Relaxed structures: Pnma Ni3B(010) on Fm-3m Na2Te(111)

2 cells of Ni3B(010) on 2 of Na2Te(111), with [100] along [10-1]; the film is strained by +2.2% and −0.6% in the plane and −0.5% along its normal. The learned potential PET-MAD placed the film on the substrate, for up to three pairs of terminations. DFT then relaxed up to 6 Å on each side of the interface, with the rest of the substrate held and the rest of the film rigid, and the same atoms of each slab alone.

The interface (16 B, 20 Na, 48 Ni and 10 Te atoms), relaxed in r2SCAN+rVV10:
94
Lattice="5.1078 0 0 0 8.8469 0 0 0 44.8" pbc="T T F"
Na 2.556 1.477 6.569
Na 0.002 5.901 6.569
Te 0.004 2.951 7.438
Te 2.558 7.375 7.438
Na 0.007 0.006 8.539
Na 2.561 4.429 8.539
Na 5.103 2.945 10.601
Na 2.549 7.369 10.601
Te 0 0 11.649
Te 2.554 4.423 11.649
Na 2.554 1.474 12.692
Na 0 5.898 12.692
Na 0 0 14.777
Na 2.554 4.423 14.777
Te 2.554 1.474 15.82
Te 0 5.898 15.82
Na 0 2.949 16.863
Na 2.554 7.372 16.863
Na 2.554 1.474 18.948
Na 0 5.898 18.948
Te 0 2.949 19.99
Te 2.554 7.372 19.99
Na 2.551 4.417 20.946
Na 0.003 8.84 20.945
Na 5.077 2.996 23.15
Na 2.586 7.411 23.172
Te 0.037 0.039 24.027
Te 2.526 4.438 24.024
Na 2.497 1.589 24.836
Na 0.008 6.045 24.825
Ni 1.335 3.731 26.271
Ni 3.761 4.284 26.299
Ni 1.298 8.124 26.255
Ni 3.979 8.749 26.291
B 2.406 0.392 27.443
Ni 0.608 1.365 27.42
B 4.934 3.184 27.445
Ni 3.074 6.727 27.42
Ni 3.144 2.227 27.48
B 2.344 4.9 27.546
Ni 0.5 5.672 27.509
B 4.928 7.502 27.488
Ni 1.367 3.561 28.675
Ni 3.903 4.388 28.692
Ni 1.356 8.003 28.66
Ni 3.931 8.826 28.671
Ni 2.057 1.346 29.478
Ni 4.626 2.183 29.479
Ni 2.063 5.797 29.483
Ni 4.597 6.621 29.49
Ni 0.294 0.086 30.702
B 3.586 0.919 30.701
B 1.032 2.629 30.705
Ni 2.85 3.446 30.702
Ni 0.294 4.507 30.697
B 3.582 5.331 30.708
B 1.023 7.054 30.704
Ni 2.838 7.895 30.698
Ni 2.052 1.36 31.921
Ni 4.604 2.186 31.922
Ni 2.052 5.783 31.921
Ni 4.604 6.61 31.922
Ni 1.353 3.564 32.724
Ni 3.903 4.392 32.725
Ni 1.353 7.988 32.724
Ni 3.903 8.815 32.725
B 2.376 0.416 33.945
Ni 0.561 1.24 33.925
Ni 3.117 2.295 33.927
B 4.931 3.12 33.943
B 2.376 4.84 33.945
Ni 0.561 5.663 33.925
Ni 3.117 6.718 33.927
B 4.931 7.543 33.943
Ni 1.351 3.565 35.171
Ni 3.905 4.392 35.171
Ni 1.351 7.988 35.171
Ni 3.905 8.816 35.171
Ni 2.047 1.346 35.916
Ni 4.601 2.187 35.917
Ni 2.047 5.77 35.916
Ni 4.601 6.61 35.917
B 3.593 0.916 37.135
B 1.038 2.614 37.138
B 3.593 5.34 37.135
B 1.038 7.037 37.138
Ni 0.288 0.033 37.23
Ni 2.841 3.498 37.229
Ni 0.288 4.457 37.23
Ni 2.841 7.921 37.229
Ni 2.067 1.393 38.284
Ni 4.617 2.14 38.285
Ni 2.067 5.816 38.284
Ni 4.617 6.563 38.285

The strained slab of Pnma Ni3B(010) alone (16 B and 48 Ni atoms), relaxed in r2SCAN+rVV10:
64
Lattice="5.1078 0 0 0 8.8469 0 0 0 25.6" pbc="T T F"
Ni 1.335 3.599 6.817
Ni 3.889 4.359 6.817
Ni 1.335 8.022 6.817
Ni 3.889 8.782 6.817
Ni 0.556 1.289 7.887
Ni 3.11 2.246 7.888
Ni 0.556 5.712 7.887
Ni 3.11 6.669 7.888
B 2.359 0.41 7.957
B 4.913 3.124 7.958
B 2.359 4.834 7.957
B 4.913 7.547 7.958
Ni 1.352 3.571 9.191
Ni 3.907 4.388 9.191
Ni 1.352 7.994 9.191
Ni 3.907 8.811 9.191
Ni 2.058 1.36 9.946
Ni 4.612 2.174 9.946
Ni 2.058 5.784 9.946
Ni 4.612 6.598 9.946
Ni 0.296 0.087 11.19
B 3.582 0.91 11.177
B 1.027 2.625 11.177
Ni 2.849 3.449 11.187
Ni 0.296 4.51 11.19
B 3.582 5.333 11.177
B 1.027 7.048 11.177
Ni 2.849 7.872 11.187
Ni 2.054 1.356 12.399
Ni 4.606 2.182 12.4
Ni 2.054 5.779 12.399
Ni 4.606 6.605 12.4
Ni 1.355 3.56 13.202
Ni 3.905 4.388 13.203
Ni 1.355 7.983 13.202
Ni 3.905 8.811 13.203
B 2.377 0.412 14.422
Ni 0.562 1.236 14.402
Ni 3.118 2.291 14.405
B 4.932 3.116 14.421
B 2.377 4.836 14.422
Ni 0.562 5.659 14.402
Ni 3.118 6.714 14.405
B 4.932 7.539 14.421
Ni 1.353 3.561 15.648
Ni 3.907 4.388 15.648
Ni 1.353 7.984 15.648
Ni 3.907 8.812 15.648
Ni 2.049 1.342 16.393
Ni 4.603 2.182 16.395
Ni 2.049 5.766 16.393
Ni 4.603 6.606 16.395
B 3.595 0.912 17.612
B 1.04 2.61 17.615
B 3.595 5.335 17.612
B 1.04 7.033 17.615
Ni 0.289 0.029 17.707
Ni 2.843 3.494 17.707
Ni 0.289 4.452 17.707
Ni 2.843 7.917 17.707
Ni 2.069 1.388 18.762
Ni 4.619 2.135 18.762
Ni 2.069 5.812 18.762
Ni 4.619 6.559 18.762

The interface (16 B, 20 Na, 48 Ni and 10 Te atoms), relaxed in r2SCAN+rVV10:
94
Lattice="5.1078 0 0 0 8.8469 0 0 0 44.8" pbc="T T F"
Na 2.556 1.477 6.838
Na 0.002 5.901 6.838
Te 0.004 2.951 7.707
Te 2.558 7.375 7.707
Na 0.007 0.006 8.808
Na 2.561 4.429 8.808
Na 5.103 2.945 10.87
Na 2.549 7.369 10.87
Te 0 0 11.919
Te 2.554 4.423 11.919
Na 2.554 1.474 12.961
Na 0 5.898 12.961
Na 0 0 15.046
Na 2.554 4.423 15.046
Te 2.554 1.474 16.089
Te 0 5.898 16.089
Na 0 2.949 17.132
Na 2.554 7.372 17.132
Na 2.554 1.474 19.217
Na 0 5.898 19.217
Te 0 2.949 20.26
Te 2.554 7.372 20.26
Na 2.551 4.419 21.171
Na 0 8.836 21.171
Na 0.008 2.965 23.434
Na 2.526 7.39 23.437
Te 5.091 0.002 24.228
Te 2.562 4.435 24.228
Na 2.55 1.557 24.616
Na 5.058 5.928 24.65
Ni 3.863 8.046 26.344
Ni 3.852 3.598 26.383
Ni 1.296 4.294 26.402
Ni 1.323 8.702 26.378
Ni 0.573 2.104 27.085
Ni 3.156 5.814 27.061
Ni 3.16 1.319 27.176
Ni 0.625 6.572 27.159
Ni 4.931 0.037 28.345
B 1.625 0.891 28.32
B 4.189 2.619 28.295
Ni 4.939 4.484 28.319
B 1.657 5.291 28.29
B 4.2 6.992 28.3
Ni 2.407 7.878 28.313
Ni 2.356 3.39 28.352
Ni 3.152 5.758 29.541
Ni 3.166 1.333 29.583
Ni 0.59 2.135 29.554
Ni 0.62 6.554 29.57
Ni 3.881 3.552 30.343
Ni 1.322 4.347 30.349
Ni 1.327 8.771 30.344
Ni 3.881 7.956 30.352
B 2.849 0.375 31.572
Ni 4.662 1.213 31.573
Ni 2.111 2.258 31.573
B 0.3 3.083 31.573
B 2.849 4.799 31.572
Ni 4.662 5.636 31.573
Ni 2.111 6.681 31.573
B 0.3 7.507 31.573
Ni 3.879 3.529 32.797
Ni 1.323 4.355 32.798
Ni 3.879 7.952 32.797
Ni 1.323 8.778 32.798
Ni 3.18 1.31 33.6
Ni 0.622 2.137 33.601
Ni 3.18 5.733 33.6
Ni 0.622 6.561 33.601
Ni 4.947 0.025 34.843
B 1.643 0.858 34.8
B 4.196 2.594 34.8
Ni 2.39 3.425 34.841
Ni 4.947 4.448 34.843
B 1.643 5.281 34.8
B 4.196 7.017 34.8
Ni 2.39 7.849 34.841
Ni 3.162 1.302 36.01
Ni 0.608 2.148 36.009
Ni 3.162 5.725 36.01
Ni 0.608 6.572 36.009
Ni 3.848 3.504 36.953
Ni 1.295 4.368 36.952
Ni 3.848 7.928 36.953
Ni 1.295 8.791 36.952
B 2.869 0.466 37.883
B 0.315 2.984 37.883
B 2.869 4.889 37.883
B 0.315 7.407 37.883
Ni 4.647 1.206 38.026
Ni 2.091 2.242 38.029
Ni 4.647 5.629 38.026
Ni 2.091 6.665 38.029

The strained slab of Pnma Ni3B(010) alone (16 B and 48 Ni atoms), relaxed in r2SCAN+rVV10:
64
Lattice="5.1078 0 0 0 8.8469 0 0 0 25.6" pbc="T T F"
Ni 3.869 3.555 7.009
Ni 1.314 4.299 7.01
Ni 3.872 7.977 7.008
Ni 1.316 8.723 7.009
Ni 3.161 1.334 7.599
Ni 0.604 2.095 7.598
Ni 3.157 5.759 7.599
Ni 0.608 6.52 7.6
B 1.645 0.867 8.825
B 4.198 2.567 8.825
B 1.644 5.285 8.827
B 4.199 6.988 8.824
Ni 4.917 0.057 8.894
Ni 2.361 3.37 8.894
Ni 4.914 4.484 8.894
Ni 2.365 7.8 8.894
Ni 3.151 1.306 10.089
Ni 0.597 2.124 10.088
Ni 3.15 5.731 10.088
Ni 0.599 6.548 10.088
Ni 3.87 3.521 10.886
Ni 1.314 4.335 10.886
Ni 3.871 7.944 10.887
Ni 1.314 8.759 10.886
B 2.841 0.358 12.105
Ni 4.654 1.196 12.106
Ni 2.103 2.241 12.106
B 0.292 3.066 12.106
B 2.841 4.782 12.105
Ni 4.654 5.619 12.106
Ni 2.103 6.664 12.106
B 0.292 7.49 12.106
Ni 3.871 3.512 13.33
Ni 1.315 4.338 13.331
Ni 3.871 7.935 13.33
Ni 1.315 8.761 13.331
Ni 3.172 1.293 14.133
Ni 0.614 2.12 14.134
Ni 3.172 5.716 14.133
Ni 0.614 6.544 14.134
B 1.635 0.841 15.333
B 4.188 2.577 15.333
B 1.635 5.264 15.333
B 4.188 7 15.333
Ni 4.939 0.008 15.376
Ni 2.382 3.408 15.374
Ni 4.939 4.431 15.376
Ni 2.382 7.832 15.374
Ni 3.154 1.285 16.543
Ni 0.6 2.131 16.542
Ni 3.154 5.708 16.543
Ni 0.6 6.555 16.542
Ni 3.84 3.487 17.486
Ni 1.286 4.351 17.485
Ni 3.84 7.911 17.486
Ni 1.286 8.774 17.485
B 2.861 0.449 18.416
B 0.306 2.967 18.416
B 2.861 4.872 18.416
B 0.306 7.39 18.416
Ni 4.638 1.189 18.559
Ni 2.083 2.225 18.561
Ni 4.638 5.612 18.559
Ni 2.083 6.648 18.561

The interface (16 B, 20 Na, 48 Ni and 10 Te atoms), relaxed in r2SCAN+rVV10:
94
Lattice="5.1078 0 0 0 8.8469 0 0 0 44.8" pbc="T T F"
Na 2.556 1.477 6.642
Na 0.002 5.901 6.642
Te 0.004 2.951 7.511
Te 2.558 7.375 7.511
Na 0.007 0.006 8.611
Na 2.561 4.429 8.611
Na 5.103 2.945 10.674
Na 2.549 7.369 10.674
Te 0 0 11.722
Te 2.554 4.423 11.722
Na 2.554 1.474 12.765
Na 0 5.898 12.765
Na 0 0 14.85
Na 2.554 4.423 14.85
Te 2.554 1.474 15.893
Te 0 5.898 15.893
Na 0 2.949 16.935
Na 2.554 7.372 16.935
Na 2.554 1.474 19.021
Na 0 5.898 19.021
Te 0 2.949 20.063
Te 2.554 7.372 20.063
Na 5.102 0.01 21.003
Na 2.559 4.421 21.045
Na 0.018 3.019 23.226
Na 2.565 7.454 23.222
Te 5.087 0.083 24.074
Te 2.599 4.472 24.154
Na 0.079 6.076 24.597
Na 2.489 1.534 24.778
Ni 1.406 3.661 26.531
Ni 4.04 0.177 26.552
Ni 3.861 4.765 26.587
Ni 1.412 8.101 26.568
B 3.167 7.288 26.802
B 0.659 1.039 26.875
B 3.191 2.992 26.927
B 0.573 5.362 26.935
Ni 2.263 1.535 27.739
Ni 4.776 2.407 27.769
Ni 2.149 5.992 27.82
Ni 4.75 6.814 27.78
Ni 0.36 0.179 28.685
Ni 2.896 3.779 28.722
Ni 0.329 4.57 28.712
Ni 2.902 8.197 28.652
B 1.863 0.612 29.913
Ni 3.681 1.438 29.858
Ni 1.127 2.476 29.872
B 4.406 3.297 29.94
B 1.845 5.063 29.928
Ni 3.668 5.887 29.877
Ni 1.114 6.933 29.879
B 4.403 7.757 29.897
Ni 0.322 0.167 31.122
Ni 2.868 3.778 31.135
Ni 0.316 4.588 31.133
Ni 2.878 8.199 31.116
Ni 2.165 1.557 31.915
Ni 4.715 2.384 31.916
Ni 2.165 5.98 31.915
Ni 4.715 6.807 31.916
Ni 3.934 0.276 33.14
B 0.639 1.113 33.14
B 3.185 2.829 33.14
Ni 1.374 3.653 33.14
Ni 3.934 4.699 33.14
B 0.639 5.536 33.14
B 3.185 7.252 33.14
Ni 1.374 8.077 33.14
Ni 2.168 1.549 34.356
Ni 4.719 2.383 34.355
Ni 2.168 5.973 34.356
Ni 4.719 6.807 34.355
Ni 0.314 0.172 35.148
Ni 2.867 3.76 35.148
Ni 0.314 4.596 35.148
Ni 2.867 8.184 35.148
Ni 3.663 1.415 36.337
Ni 1.106 2.521 36.337
Ni 3.663 5.838 36.337
Ni 1.106 6.944 36.337
B 1.827 0.606 36.394
B 4.38 3.331 36.397
B 1.827 5.029 36.394
B 4.38 7.755 36.397
Ni 0.314 0.138 37.636
Ni 2.868 3.804 37.638
Ni 0.314 4.562 37.636
Ni 2.868 8.227 37.638
Ni 2.158 1.596 38.205
Ni 4.71 2.345 38.207
Ni 2.158 6.02 38.205
Ni 4.71 6.769 38.207

The strained slab of Pnma Ni3B(010) alone (16 B and 48 Ni atoms), relaxed in r2SCAN+rVV10:
64
Lattice="5.1078 0 0 0 8.8469 0 0 0 25.6" pbc="T T F"
Ni 3.941 0.293 7.046
Ni 1.387 3.658 7.046
Ni 3.941 4.717 7.046
Ni 1.387 8.082 7.046
B 0.634 1.021 7.151
B 3.188 2.931 7.151
B 0.634 5.445 7.151
B 3.188 7.353 7.151
Ni 2.207 1.545 8.1
Ni 4.761 2.407 8.099
Ni 2.207 5.968 8.1
Ni 4.761 6.83 8.1
Ni 0.339 0.192 9.049
Ni 2.893 3.759 9.049
Ni 0.339 4.616 9.049
Ni 2.893 8.183 9.049
Ni 3.675 1.459 10.208
Ni 1.12 2.494 10.209
Ni 3.675 5.883 10.208
Ni 1.12 6.917 10.209
B 1.86 0.63 10.266
B 4.413 3.324 10.268
B 1.86 5.053 10.266
B 4.413 7.748 10.268
Ni 0.326 0.174 11.476
Ni 2.878 3.78 11.476
Ni 0.325 4.598 11.476
Ni 2.878 8.204 11.476
Ni 2.173 1.563 12.259
Ni 4.723 2.391 12.26
Ni 2.173 5.987 12.259
Ni 4.723 6.814 12.26
Ni 3.942 0.282 13.484
B 0.647 1.12 13.484
B 3.193 2.835 13.484
Ni 1.382 3.66 13.484
Ni 3.942 4.706 13.484
B 0.647 5.543 13.484
B 3.193 7.259 13.484
Ni 1.382 8.084 13.484
Ni 2.176 1.556 14.7
Ni 4.727 2.39 14.699
Ni 2.176 5.979 14.7
Ni 4.727 6.814 14.699
Ni 0.322 0.179 15.492
Ni 2.875 3.767 15.493
Ni 0.322 4.602 15.492
Ni 2.875 8.191 15.493
B 1.835 0.612 16.738
Ni 3.671 1.421 16.681
Ni 1.114 2.528 16.681
B 4.388 3.338 16.741
B 1.835 5.036 16.738
Ni 3.671 5.845 16.681
Ni 1.114 6.951 16.681
B 4.388 7.762 16.741
Ni 0.322 0.145 17.981
Ni 2.876 3.811 17.982
Ni 0.322 4.569 17.981
Ni 2.876 8.234 17.982
Ni 2.166 1.603 18.549
Ni 2.166 6.026 18.549
Ni 4.718 2.352 18.551
Ni 4.718 6.776 18.551
